Relaxed structures: P63/mmc Al5C3N(0001) on Pmc21 ScAlN2(100) [wurtzite (11-20)]

6 cells of Al5C3N(0001) on 2 of ScAlN2(100), with [1-100] along [010]; the film is strained by +2.8% and −1.0% in the plane and −0.3% along its normal. The learned potential PET-MAD placed the film on the substrate, for up to three pairs of terminations. DFT then relaxed up to 6 Å on each side of the interface, with the rest of the substrate held and the rest of the film rigid, and the same atoms of each slab alone.

The interface (84 Al, 36 C, 60 N and 24 Sc atoms), relaxed in r2SCAN+rVV10:
204
Lattice="0 5.9155 0 -9.8678 0 0 0 0 53.76" pbc="T T F"
N -7.95 2.082 7.319
N -3.016 2.082 7.319
N -5.483 3.836 7.319
N -0.549 3.836 7.319
Al -9.702 2.229 7.627
Al -4.768 2.229 7.627
Al -7.235 3.689 7.628
Al -2.301 3.689 7.628
Sc -7.413 1.004 8.936
Sc -2.479 1.004 8.936
Sc -4.945 4.914 8.937
Sc -0.011 4.914 8.937
N -5.269 1.103 9.022
N -0.335 1.103 9.022
N -7.736 4.816 9.022
N -2.802 4.816 9.022
N -7.897 2.114 10.625
N -2.963 2.114 10.625
N -5.431 3.802 10.625
N -0.497 3.802 10.625
Al -9.78 2.025 10.677
Al -4.846 2.025 10.677
Al -7.314 3.891 10.676
Al -2.38 3.891 10.676
Sc -7.404 1.038 12.304
Sc -2.47 1.038 12.304
N -5.242 1.085 12.304
N -0.308 1.085 12.304
N -7.709 4.83 12.304
N -2.775 4.83 12.304
Sc -4.937 4.878 12.304
Sc -0.003 4.878 12.304
Al -9.776 2.013 13.965
Al -4.842 2.013 13.965
N -7.898 2.132 13.965
N -2.964 2.132 13.965
N -5.431 3.784 13.965
N -0.497 3.784 13.965
Al -7.309 3.903 13.965
Al -2.375 3.903 13.965
Sc -7.404 1.038 15.626
Sc -2.47 1.038 15.626
N -5.242 1.085 15.626
N -0.308 1.085 15.626
N -7.709 4.83 15.626
N -2.775 4.83 15.626
Sc -4.937 4.878 15.626
Sc -0.003 4.878 15.626
Al -9.776 2.013 17.287
Al -4.842 2.013 17.287
N -7.898 2.132 17.287
N -2.964 2.132 17.287
N -5.431 3.784 17.287
N -0.497 3.784 17.287
Al -7.309 3.903 17.287
Al -2.375 3.903 17.287
Sc -7.404 1.038 18.948
Sc -2.47 1.038 18.948
N -5.242 1.085 18.948
N -0.308 1.085 18.948
N -7.709 4.83 18.948
N -2.775 4.83 18.948
Sc -4.937 4.878 18.948
Sc -0.003 4.878 18.948
Al -9.776 2.013 20.608
Al -4.842 2.013 20.608
N -7.898 2.132 20.608
N -2.964 2.132 20.608
N -5.431 3.784 20.608
N -0.497 3.784 20.608
Al -7.309 3.903 20.608
Al -2.375 3.903 20.608
N -7.79 4.863 22.194
Sc -4.859 4.891 22.223
Sc -7.405 1.029 22.25
N -5.218 1.081 22.253
Sc -2.48 1.057 22.308
N -0.35 1.102 22.274
N -2.719 4.824 22.291
Sc -0.098 4.878 22.314
N -7.945 2.2 23.846
N -5.433 3.787 23.801
Al -7.295 3.923 23.758
Al -9.822 2.039 23.934
Al -4.82 2.046 23.884
Al -2.434 3.905 24.041
N -2.921 2.068 24.075
N -0.54 3.828 24.078
N -5.377 1.165 25.428
N -7.546 4.899 25.391
Sc -7.472 1.218 25.52
N -3.136 4.862 25.536
Sc -5.273 5.04 25.457
N -0.088 1.004 25.561
Sc -9.607 4.905 25.669
Sc -2.557 0.913 25.769
Al -5.467 1.353 27.35
Al -7.304 4.298 27.327
Al -3.629 4.306 27.437
Al -9.305 1.317 27.465
C -7.368 2.242 27.654
C -5.512 5.205 27.77
C -3.897 2.378 27.95
C -8.951 5.279 27.964
C -2.268 5.431 28.229
C -0.748 2.433 28.256
Al -0.725 4.316 28.268
Al -2.323 1.406 28.469
Al -7.31 2.275 29.651
Al -5.597 5.255 29.716
Al -4.187 2.483 29.858
Al -8.768 5.36 29.879
Al -0.564 2.344 30.116
Al -2.408 5.249 30.096
C -5.654 1.403 30.82
C -7.24 4.355 30.836
C -8.846 1.361 30.92
C -2.342 1.372 30.911
C -4.029 4.324 30.934
C -0.663 4.329 30.948
Al -0.64 0.344 31.903
Al -7.218 0.483 31.87
Al -4.041 0.467 31.875
Al -2.38 3.294 31.907
Al -8.817 3.42 31.892
Al -5.681 3.431 31.877
C -7.263 0.41 33.804
C -3.973 0.41 33.804
C -0.684 0.41 33.804
C -8.907 3.368 33.804
C -5.618 3.368 33.804
C -2.329 3.368 33.804
Al -8.907 1.426 34.091
Al -5.618 1.426 34.091
Al -2.328 1.426 34.091
Al -7.262 4.383 34.091
Al -3.973 4.383 34.091
Al -0.684 4.383 34.091
Al -7.263 0.415 36.072
Al -3.973 0.415 36.072
Al -0.684 0.415 36.072
N -8.907 1.428 36.072
N -5.618 1.428 36.072
N -2.329 1.428 36.072
Al -8.907 3.373 36.072
Al -5.618 3.373 36.072
Al -2.329 3.373 36.072
N -7.263 4.385 36.072
N -3.973 4.385 36.072
N -0.684 4.385 36.072
Al -8.907 1.43 38.053
Al -5.618 1.43 38.053
Al -2.329 1.43 38.053
Al -7.262 4.387 38.053
Al -3.973 4.387 38.053
Al -0.684 4.387 38.053
C -7.263 0.414 38.34
C -3.973 0.414 38.34
C -0.684 0.414 38.34
C -8.907 3.372 38.34
C -5.618 3.372 38.34
C -2.329 3.372 38.34
Al -7.262 0.435 40.257
Al -3.973 0.435 40.257
Al -0.684 0.435 40.257
Al -8.907 3.393 40.257
Al -5.618 3.393 40.257
Al -2.329 3.393 40.257
C -8.907 1.401 41.248
C -5.618 1.401 41.248
C -2.328 1.401 41.248
C -7.262 4.359 41.248
C -3.973 4.359 41.248
C -0.684 4.359 41.248
Al -7.262 2.361 42.235
Al -3.973 2.361 42.235
Al -0.684 2.361 42.235
Al -8.907 5.318 42.235
Al -5.617 5.318 42.235
Al -2.328 5.318 42.235
C -7.26 2.369 44.148
C -3.971 2.369 44.148
C -0.682 2.369 44.148
C -8.905 5.326 44.148
C -5.616 5.326 44.148
C -2.326 5.326 44.148
Al -8.905 1.352 44.463
Al -5.616 1.352 44.463
Al -2.327 1.352 44.463
Al -7.261 4.31 44.463
Al -3.972 4.31 44.463
Al -0.682 4.31 44.463
Al -7.262 2.361 46.343
Al -3.972 2.361 46.343
Al -0.683 2.361 46.343
Al -8.906 5.319 46.343
Al -5.617 5.319 46.343
Al -2.328 5.319 46.343
N -8.906 1.353 46.483
N -5.617 1.353 46.483
N -2.327 1.353 46.483
N -7.261 4.311 46.483
N -3.972 4.311 46.483
N -0.683 4.311 46.483

The strained slab of P63/mmc Al5C3N(0001) alone (60 Al, 36 C and 12 N atoms), relaxed in r2SCAN+rVV10:
108
Lattice="0 5.9155 0 -9.8678 0 0 0 0 32" pbc="T T F"
Al -8.908 1.354 6.636
Al -5.619 1.354 6.636
Al -2.329 1.354 6.636
Al -7.263 4.312 6.636
Al -3.974 4.312 6.636
Al -0.685 4.311 6.636
C -7.263 2.366 6.851
C -3.974 2.366 6.851
C -0.685 2.366 6.851
C -8.908 5.324 6.851
C -5.619 5.324 6.851
C -2.329 5.324 6.851
Al -7.263 2.346 8.789
Al -3.974 2.346 8.789
Al -0.684 2.346 8.789
Al -8.908 5.304 8.789
Al -5.618 5.304 8.789
Al -2.329 5.304 8.789
C -8.908 1.388 9.788
C -5.618 1.388 9.789
C -2.329 1.388 9.789
C -7.263 4.346 9.789
C -3.974 4.346 9.789
C -0.684 4.346 9.789
Al -7.263 0.431 10.78
Al -3.974 0.431 10.78
Al -0.684 0.431 10.78
Al -8.907 3.388 10.78
Al -5.618 3.388 10.78
Al -2.329 3.389 10.78
C -7.263 0.416 12.695
C -3.973 0.416 12.695
C -0.684 0.416 12.695
C -8.907 3.374 12.695
C -5.618 3.374 12.695
C -2.329 3.374 12.695
Al -8.907 1.431 12.982
Al -5.618 1.431 12.982
Al -2.328 1.431 12.982
Al -7.262 4.389 12.982
Al -3.973 4.389 12.982
Al -0.684 4.389 12.982
Al -7.263 0.421 14.964
Al -3.973 0.421 14.964
Al -0.684 0.421 14.964
N -8.907 1.433 14.964
N -5.618 1.433 14.964
N -2.329 1.433 14.964
Al -8.907 3.379 14.964
Al -5.618 3.379 14.964
Al -2.329 3.379 14.964
N -7.263 4.391 14.964
N -3.973 4.391 14.964
N -0.684 4.391 14.964
Al -8.907 1.435 16.945
Al -5.618 1.435 16.945
Al -2.329 1.435 16.945
Al -7.262 4.393 16.945
Al -3.973 4.393 16.945
Al -0.684 4.393 16.945
C -7.263 0.42 17.232
C -3.973 0.42 17.232
C -0.684 0.42 17.232
C -8.907 3.378 17.232
C -5.618 3.378 17.232
C -2.329 3.378 17.232
Al -7.262 0.441 19.149
Al -3.973 0.441 19.149
Al -0.684 0.441 19.149
Al -8.907 3.399 19.149
Al -5.618 3.399 19.149
Al -2.329 3.399 19.149
C -8.907 1.406 20.14
C -5.618 1.406 20.14
C -2.328 1.406 20.14
C -7.262 4.364 20.14
C -3.973 4.364 20.14
C -0.684 4.364 20.14
Al -7.262 2.366 21.127
Al -3.973 2.366 21.127
Al -0.684 2.366 21.127
Al -8.907 5.324 21.127
Al -5.617 5.324 21.127
Al -2.328 5.324 21.127
C -7.26 2.374 23.04
C -3.971 2.374 23.04
C -0.682 2.374 23.04
C -8.905 5.332 23.04
C -5.616 5.332 23.04
C -2.326 5.332 23.04
Al -8.905 1.358 23.355
Al -5.616 1.358 23.355
Al -2.327 1.358 23.355
Al -7.261 4.316 23.355
Al -3.972 4.316 23.355
Al -0.682 4.316 23.355
Al -7.262 2.366 25.234
Al -3.972 2.366 25.234
Al -0.683 2.366 25.234
Al -8.906 5.324 25.234
Al -5.617 5.324 25.234
Al -2.328 5.324 25.234
N -8.906 1.359 25.374
N -5.617 1.359 25.374
N -2.327 1.359 25.374
N -7.261 4.317 25.374
N -3.972 4.317 25.374
N -0.683 4.317 25.374

The interface (84 Al, 36 C, 60 N and 24 Sc atoms), relaxed in r2SCAN+rVV10:
204
Lattice="0 5.9155 0 -9.8678 0 0 0 0 53.76" pbc="T T F"
N -7.95 2.082 7.207
N -3.016 2.082 7.207
N -5.483 3.836 7.207
N -0.549 3.836 7.207
Al -9.702 2.229 7.516
Al -4.768 2.229 7.516
Al -7.235 3.689 7.516
Al -2.301 3.689 7.516
Sc -7.413 1.004 8.824
Sc -2.479 1.004 8.824
Sc -4.945 4.914 8.825
Sc -0.011 4.914 8.825
N -5.269 1.103 8.911
N -0.335 1.103 8.911
N -7.736 4.816 8.911
N -2.802 4.816 8.911
N -7.897 2.114 10.514
N -2.963 2.114 10.514
N -5.431 3.802 10.513
N -0.497 3.802 10.513
Al -9.78 2.025 10.565
Al -4.846 2.025 10.565
Al -7.314 3.891 10.565
Al -2.38 3.891 10.565
Sc -7.404 1.038 12.192
Sc -2.47 1.038 12.192
N -5.242 1.085 12.192
N -0.308 1.085 12.192
N -7.709 4.83 12.192
N -2.775 4.83 12.192
Sc -4.937 4.878 12.192
Sc -0.003 4.878 12.192
Al -9.776 2.013 13.853
Al -4.842 2.013 13.853
N -7.898 2.132 13.853
N -2.964 2.132 13.853
N -5.431 3.784 13.853
N -0.497 3.784 13.853
Al -7.309 3.903 13.853
Al -2.375 3.903 13.853
Sc -7.404 1.038 15.514
Sc -2.47 1.038 15.514
N -5.242 1.085 15.514
N -0.308 1.085 15.514
N -7.709 4.83 15.514
N -2.775 4.83 15.514
Sc -4.937 4.878 15.514
Sc -0.003 4.878 15.514
Al -9.776 2.013 17.175
Al -4.842 2.013 17.175
N -7.898 2.132 17.175
N -2.964 2.132 17.175
N -5.431 3.784 17.175
N -0.497 3.784 17.175
Al -7.309 3.903 17.175
Al -2.375 3.903 17.175
Sc -7.404 1.038 18.836
Sc -2.47 1.038 18.836
N -5.242 1.085 18.836
N -0.308 1.085 18.836
N -7.709 4.83 18.836
N -2.775 4.83 18.836
Sc -4.937 4.878 18.836
Sc -0.003 4.878 18.836
Al -9.776 2.013 20.497
Al -4.842 2.013 20.497
N -7.898 2.132 20.497
N -2.964 2.132 20.497
N -5.431 3.784 20.497
N -0.497 3.784 20.497
Al -7.309 3.903 20.497
Al -2.375 3.903 20.497
N -2.837 4.869 22.042
Sc -7.335 1.054 22.128
N -0.373 1.092 22.14
Sc -9.856 4.913 22.129
N -7.681 4.863 22.141
N -5.195 1.119 22.205
Sc -2.569 1.065 22.244
Sc -4.969 4.879 22.182
Al -9.754 2.067 23.703
N -7.885 2.172 23.727
Al -2.404 4.036 23.69
N -0.539 3.793 23.755
Al -7.316 3.95 23.825
Al -4.91 2.069 23.937
N -3.018 2.28 23.934
N -5.431 3.885 23.958
N -2.663 5.315 25.037
Sc -7.672 1.012 25.364
N -0.106 1.117 25.41
N -7.958 4.784 25.374
Sc -0.2 4.94 25.433
N -5.536 1.043 25.454
Sc -2.251 1.312 25.531
Sc -4.737 5.075 25.524
Al -7.769 4.133 27.145
Al -5.934 1.14 27.422
Al -9.657 1.171 27.44
N -7.797 2.037 27.436
N -9.66 4.997 27.636
N -6.052 5.018 27.652
N -1.445 2.113 27.761
N -4.457 2.155 27.929
N -3.004 5.103 27.954
Al -1.426 4.044 28.096
Al -4.527 4.011 28.221
Al -2.975 1.072 28.276
Al -7.838 2.1 29.573
Al -9.436 5.056 29.655
Al -6.315 5.087 29.724
Al -4.652 2.076 29.948
Al -1.219 2.075 29.878
C -9.465 1.071 30.04
Al -2.949 5.051 30.023
C -6.265 1.068 30.128
C -7.873 4.004 30.076
C -1.265 4.039 30.127
C -2.921 1.101 30.236
C -4.628 4.05 30.201
Al -9.45 1.081 31.987
Al -6.277 1.078 32.037
Al -7.869 4.025 31.995
Al -2.926 1.124 32.127
Al -4.629 4.064 32.098
Al -1.237 4.056 32.057
C -7.867 2.053 33.046
C -4.578 2.053 33.046
C -1.289 2.053 33.046
C -9.512 5.011 33.046
C -6.223 5.011 33.046
C -2.933 5.011 33.046
Al -7.867 0.061 34.036
Al -4.578 0.061 34.036
Al -1.289 0.061 34.036
Al -9.512 3.018 34.036
Al -6.223 3.018 34.036
Al -2.933 3.018 34.036
C -7.867 0.08 35.954
C -4.578 0.08 35.954
C -1.289 0.08 35.954
C -9.512 3.038 35.954
C -6.223 3.038 35.954
C -2.933 3.038 35.954
Al -7.867 2.022 36.24
Al -4.578 2.022 36.24
Al -1.289 2.022 36.24
Al -9.512 4.98 36.24
Al -6.223 4.98 36.24
Al -2.933 4.98 36.24
Al -7.867 0.075 38.221
Al -4.578 0.075 38.221
Al -1.289 0.075 38.221
N -7.867 2.021 38.222
N -4.578 2.021 38.222
N -1.289 2.021 38.222
Al -9.512 3.033 38.221
Al -6.223 3.033 38.221
Al -2.933 3.033 38.221
N -9.512 4.978 38.222
N -6.223 4.978 38.222
N -2.934 4.978 38.222
Al -7.867 2.018 40.203
Al -4.578 2.018 40.203
Al -1.288 2.018 40.203
Al -9.512 4.976 40.203
Al -6.222 4.976 40.203
Al -2.933 4.976 40.203
C -7.867 0.076 40.49
C -4.578 0.076 40.49
C -1.289 0.076 40.49
C -9.512 3.034 40.49
C -6.223 3.034 40.49
C -2.933 3.034 40.49
Al -7.867 0.062 42.404
Al -4.577 0.062 42.404
Al -1.288 0.062 42.404
Al -9.511 3.02 42.404
Al -6.222 3.02 42.404
Al -2.933 3.02 42.404
C -7.867 2.058 43.387
C -4.577 2.058 43.387
C -1.288 2.058 43.387
C -9.511 5.016 43.387
C -6.222 5.016 43.387
C -2.933 5.016 43.387
Al -9.509 1.096 44.389
Al -6.22 1.096 44.389
Al -2.93 1.096 44.389
Al -7.864 4.054 44.389
Al -4.575 4.054 44.389
Al -1.286 4.054 44.389
C -9.513 1.083 46.332
C -6.223 1.083 46.332
C -2.934 1.083 46.332
C -7.868 4.041 46.332
C -4.579 4.041 46.332
C -1.29 4.041 46.332
Al -7.868 2.097 46.562
Al -4.579 2.097 46.562
Al -1.289 2.097 46.562
Al -9.513 5.055 46.562
Al -6.223 5.055 46.562
Al -2.934 5.055 46.562

The strained slab of P63/mmc Al5C3N(0001) alone (60 Al, 36 C and 12 N atoms), relaxed in r2SCAN+rVV10:
108
Lattice="0 5.9155 0 -9.8678 0 0 0 0 32" pbc="T T F"
N -7.867 2.102 6.632
N -4.578 2.101 6.632
N -1.288 2.101 6.632
N -9.512 5.059 6.632
N -6.222 5.059 6.632
N -2.933 5.059 6.632
Al -9.511 1.093 6.769
Al -6.223 1.093 6.769
Al -2.933 1.093 6.769
Al -7.867 4.051 6.769
Al -4.578 4.05 6.769
Al -1.289 4.051 6.769
Al -7.867 2.1 8.645
Al -4.578 2.1 8.645
Al -1.288 2.1 8.645
Al -9.512 5.058 8.645
Al -6.222 5.058 8.645
Al -2.933 5.058 8.645
C -9.511 1.085 8.952
C -6.222 1.085 8.952
C -2.933 1.085 8.952
C -7.867 4.042 8.952
C -4.577 4.042 8.952
C -1.288 4.042 8.952
Al -9.512 1.103 10.865
Al -6.222 1.103 10.865
Al -2.933 1.103 10.865
Al -7.867 4.061 10.866
Al -4.578 4.061 10.865
Al -1.288 4.061 10.865
C -7.867 2.058 11.859
C -4.578 2.058 11.859
C -1.288 2.058 11.859
C -9.512 5.016 11.859
C -6.222 5.016 11.859
C -2.933 5.016 11.859
Al -7.867 0.066 12.849
Al -4.578 0.066 12.849
Al -1.289 0.066 12.849
Al -9.512 3.024 12.849
Al -6.223 3.024 12.849
Al -2.933 3.024 12.849
C -7.867 0.085 14.766
C -4.578 0.085 14.766
C -1.289 0.085 14.766
C -9.512 3.043 14.766
C -6.223 3.043 14.766
C -2.933 3.043 14.766
Al -7.867 2.028 15.053
Al -4.578 2.028 15.053
Al -1.288 2.028 15.053
Al -9.512 4.986 15.053
Al -6.222 4.986 15.053
Al -2.933 4.986 15.053
Al -7.867 0.081 17.034
Al -4.578 0.081 17.034
Al -1.288 0.081 17.034
N -7.867 2.026 17.035
N -4.578 2.026 17.035
N -1.289 2.026 17.035
Al -9.512 3.038 17.034
Al -6.222 3.038 17.034
Al -2.933 3.038 17.034
N -9.512 4.984 17.035
N -6.223 4.984 17.035
N -2.933 4.984 17.035
Al -7.867 2.024 19.016
Al -4.578 2.024 19.016
Al -1.288 2.024 19.016
Al -9.511 4.982 19.016
Al -6.222 4.982 19.016
Al -2.933 4.982 19.016
C -7.867 0.081 19.302
C -4.578 0.081 19.302
C -1.288 0.081 19.302
C -9.511 3.039 19.302
C -6.222 3.039 19.302
C -2.933 3.039 19.302
Al -7.866 0.068 21.217
Al -4.577 0.068 21.217
Al -1.288 0.068 21.217
Al -9.511 3.025 21.217
Al -6.222 3.025 21.217
Al -2.933 3.025 21.217
C -7.866 2.064 22.2
C -4.577 2.064 22.2
C -1.288 2.064 22.2
C -9.511 5.022 22.2
C -6.222 5.022 22.2
C -2.932 5.022 22.2
Al -9.509 1.102 23.202
Al -6.22 1.102 23.202
Al -2.93 1.102 23.202
Al -7.864 4.059 23.202
Al -4.575 4.059 23.202
Al -1.286 4.059 23.202
C -9.512 1.089 25.145
C -6.223 1.089 25.145
C -2.934 1.089 25.145
C -7.868 4.047 25.145
C -4.579 4.047 25.145
C -1.289 4.047 25.145
Al -7.868 2.102 25.375
Al -4.579 2.102 25.375
Al -1.289 2.102 25.375
Al -9.512 5.06 25.375
Al -6.223 5.06 25.375
Al -2.934 5.06 25.375

The interface (84 Al, 36 C, 60 N and 24 Sc atoms), relaxed in r2SCAN+rVV10:
204
Lattice="0 5.9155 0 -9.8678 0 0 0 0 53.76" pbc="T T F"
Sc -7.434 1.011 7.385
Sc -2.5 1.011 7.385
Sc -4.967 4.91 7.386
Sc -0.033 4.91 7.386
N -5.326 0.983 7.52
N -0.392 0.983 7.52
N -7.79 4.938 7.52
N -2.856 4.938 7.52
N -7.916 2.125 9.022
N -2.982 2.125 9.022
N -5.446 3.794 9.022
N -0.512 3.794 9.022
Al -9.816 1.985 9.065
Al -4.882 1.985 9.065
Al -7.347 3.933 9.064
Al -2.413 3.933 9.064
Sc -7.414 1.039 10.725
Sc -2.48 1.039 10.725
Sc -4.944 4.878 10.727
Sc -0.01 4.878 10.727
N -5.247 1.086 10.751
N -0.313 1.086 10.751
N -7.714 4.832 10.751
N -2.78 4.832 10.751
Al -9.776 2.013 12.389
Al -4.842 2.013 12.389
N -7.898 2.132 12.389
N -2.964 2.132 12.389
N -5.431 3.784 12.389
N -0.497 3.784 12.389
Al -7.309 3.903 12.389
Al -2.375 3.903 12.389
Sc -7.404 1.038 14.05
Sc -2.47 1.038 14.05
N -5.242 1.085 14.05
N -0.308 1.085 14.05
N -7.709 4.83 14.05
N -2.775 4.83 14.05
Sc -4.937 4.878 14.05
Sc -0.003 4.878 14.05
Al -9.776 2.013 15.711
Al -4.842 2.013 15.711
N -7.898 2.132 15.711
N -2.964 2.132 15.711
N -5.431 3.784 15.711
N -0.497 3.784 15.711
Al -7.309 3.903 15.711
Al -2.375 3.903 15.711
Sc -7.404 1.038 17.372
Sc -2.47 1.038 17.372
N -5.242 1.085 17.372
N -0.308 1.085 17.372
N -7.709 4.83 17.372
N -2.775 4.83 17.372
Sc -4.937 4.878 17.372
Sc -0.003 4.878 17.372
Al -9.776 2.013 19.032
Al -4.842 2.013 19.032
N -7.898 2.132 19.032
N -2.964 2.132 19.032
N -5.431 3.784 19.032
N -0.497 3.784 19.032
Al -7.309 3.903 19.032
Al -2.375 3.903 19.032
Sc -7.404 1.038 20.693
Sc -2.47 1.038 20.693
N -5.242 1.085 20.693
N -0.308 1.085 20.693
N -7.709 4.83 20.693
N -2.775 4.83 20.693
Sc -4.937 4.878 20.693
Sc -0.003 4.878 20.693
Al -4.835 2.014 22.344
N -0.526 3.77 22.286
Al -7.297 3.881 22.323
Al -2.376 3.92 22.33
Al -9.795 2.021 22.352
N -7.89 2.096 22.37
N -2.977 2.147 22.37
N -5.39 3.809 22.431
N -7.926 4.817 23.814
Sc -7.273 0.851 23.909
Sc -0.132 4.988 23.862
N -0.536 1.14 23.957
N -2.56 4.957 24.024
N -5.12 0.97 24.068
Sc -2.662 1.21 24.153
Sc -4.765 4.688 24.247
Al -7.821 3.719 25.353
Al -9.736 1.836 25.521
N -7.922 1.75 25.544
N -0.134 3.677 25.492
Al -5.124 2.132 25.61
N -3.328 2.756 25.639
N -5.992 3.737 25.573
Al -1.998 4.025 25.594
Al -7.88 0.777 27.233
Al -9.736 3.68 27.411
Al -6.252 3.688 27.457
Al -3.284 3.286 27.6
C -8.011 4.623 27.64
C -9.714 1.596 27.693
C -1.62 4.491 27.741
Al -1.502 0.534 27.784
C -6.171 1.637 27.784
Al -4.629 0.463 27.948
C -4.675 4.515 28.102
C -3.059 1.482 28.16
Al -7.997 4.562 29.622
Al -9.626 1.56 29.678
Al -6.351 1.596 29.732
Al -1.524 4.414 29.721
Al -4.724 4.437 29.948
Al -3.057 1.515 30.001
C -8.004 0.588 30.683
C -9.663 3.523 30.671
C -1.391 0.533 30.79
C -6.399 3.519 30.792
C -4.737 0.574 30.882
C -3.057 3.512 30.886
Al -8.013 2.602 31.746
Al -9.657 5.537 31.738
Al -4.764 2.509 31.815
Al -1.378 2.586 31.788
Al -3.038 5.468 31.811
Al -6.396 5.56 31.773
C -8.007 2.547 33.697
C -4.717 2.547 33.697
C -1.428 2.547 33.697
C -9.651 5.504 33.697
C -6.362 5.504 33.697
C -3.073 5.504 33.697
Al -8.006 0.604 33.984
Al -4.717 0.604 33.984
Al -1.428 0.604 33.984
Al -9.651 3.562 33.984
Al -6.362 3.562 33.984
Al -3.073 3.562 33.984
N -8.007 0.606 35.965
N -4.718 0.606 35.965
N -1.428 0.606 35.965
Al -8.007 2.552 35.965
Al -4.717 2.552 35.965
Al -1.428 2.552 35.965
N -9.651 3.564 35.965
N -6.362 3.564 35.965
N -3.073 3.564 35.965
Al -9.651 5.509 35.965
Al -6.362 5.509 35.965
Al -3.073 5.509 35.965
Al -8.007 0.608 37.947
Al -4.717 0.608 37.947
Al -1.428 0.608 37.947
Al -9.651 3.566 37.947
Al -6.362 3.566 37.947
Al -3.073 3.566 37.947
C -8.007 2.551 38.233
C -4.718 2.551 38.233
C -1.428 2.551 38.233
C -9.652 5.508 38.233
C -6.362 5.508 38.233
C -3.073 5.508 38.233
Al -8.007 2.572 40.15
Al -4.717 2.572 40.15
Al -1.428 2.572 40.15
Al -9.651 5.529 40.15
Al -6.362 5.529 40.15
Al -3.073 5.529 40.15
C -8.007 0.579 41.141
C -4.717 0.579 41.141
C -1.428 0.579 41.141
C -9.651 3.537 41.141
C -6.362 3.537 41.141
C -3.073 3.537 41.141
Al -9.651 1.539 42.129
Al -6.362 1.539 42.129
Al -3.072 1.539 42.129
Al -8.006 4.497 42.129
Al -4.717 4.497 42.129
Al -1.428 4.497 42.129
C -9.649 1.547 44.041
C -6.36 1.547 44.041
C -3.071 1.547 44.041
C -8.005 4.505 44.041
C -4.715 4.505 44.041
C -1.426 4.505 44.041
Al -8.005 0.531 44.356
Al -4.716 0.531 44.356
Al -1.427 0.531 44.356
Al -9.65 3.489 44.356
Al -6.36 3.489 44.356
Al -3.071 3.489 44.356
Al -9.65 1.54 46.236
Al -6.361 1.54 46.236
Al -3.072 1.54 46.236
Al -8.006 4.497 46.236
Al -4.716 4.497 46.236
Al -1.427 4.497 46.236
N -8.005 0.532 46.376
N -4.716 0.532 46.376
N -1.427 0.532 46.376
N -9.65 3.49 46.376
N -6.361 3.49 46.376
N -3.071 3.49 46.376
